Relaxed point defects in PdGe64 (R-3m)

Each is one defect in a periodic cell, named by the atoms that it adds and removes. Nearby atoms may have rearranged, and its site needn't be the most stable one. Unless it was free, the lattice is the bulk crystal's, which may come from another functional.

One interstitial I atom (Ge64IPd), relaxed in r2SCAN with the lattice free:
66
Lattice="8.0757 4.6803 6.7383 -8.0698 4.666 6.7412 -0.0095 -9.3437 6.7376" pbc="T T T"
Pd 0.003 -0.015 0.021
Ge 0.008 -2.354 2.974
Ge -2.041 1.213 2.984
Ge 2.065 1.207 2.999
Ge 0.007 0.018 3.754
Ge -2.037 -3.491 6.313
Ge 2.041 -3.482 6.31
Ge -4.03 0.009 6.313
Ge 0.013 0.014 6.259
Ge 4.086 -0.012 6.327
Ge -2.01 3.536 6.296
Ge 2.039 3.534 6.308
Ge -5.892 3.398 6.448
Ge 5.925 3.431 6.375
Ge 0.007 -6.798 6.566
Ge -2.008 -1.156 7.116
Ge 2.037 -1.152 7.111
Ge 0.009 2.359 7.09
Ge -3.928 2.301 7.249
Ge 3.99 2.304 7.214
Ge 0.004 -4.511 7.281
Ge 4.053 -4.642 9.641
Ge -2.024 -1.161 9.615
Ge 2.03 -1.157 9.602
Ge 0 2.361 9.58
Ge 4.114 2.399 9.645
Ge -4.097 -4.658 9.652
Ge -0.006 -4.656 9.716
Ge 6.088 -1.166 9.692
Ge -6.068 -1.141 9.69
Ge -4.053 2.384 9.682
Ge -1.997 5.861 9.659
Ge 2.021 5.869 9.674
Ge 2.095 1.23 10.285
Ge -2.061 1.206 10.378
Ge -2.06 -5.793 10.53
Ge 2.04 -5.796 10.542
Ge -4.044 -2.321 10.485
Ge 0.003 -2.346 10.453
Ge 4.044 -2.311 10.482
Ge 6.067 1.167 10.545
Ge 0.012 4.674 10.48
Ge 4.035 4.711 10.548
Ge -6.033 1.179 10.55
Ge -3.994 4.698 10.563
Ge 2.159 1.251 12.706
Ge 0.005 -0.048 12.826
Ge -2.111 1.202 12.817
Ge 0.008 -2.462 12.92
Ge -4 -2.308 12.981
Ge 4.003 -2.289 12.977
Ge 0.02 4.614 12.976
Ge -2.027 -3.484 13.888
Ge 2.041 -3.479 13.897
Ge -4.012 -0.003 13.867
Ge 4.003 0.018 13.855
Ge -1.965 3.457 13.895
Ge 2.034 3.499 13.863
Ge -5.928 -3.437 14.001
Ge 5.937 -3.412 13.983
Ge 0.013 6.858 13.97
I 0.4 0.752 15.203
Ge -2.13 -1.219 17.391
Ge 2.114 -1.236 17.48
Ge 0.004 2.547 17.613
Ge -0.029 -0.01 17.683
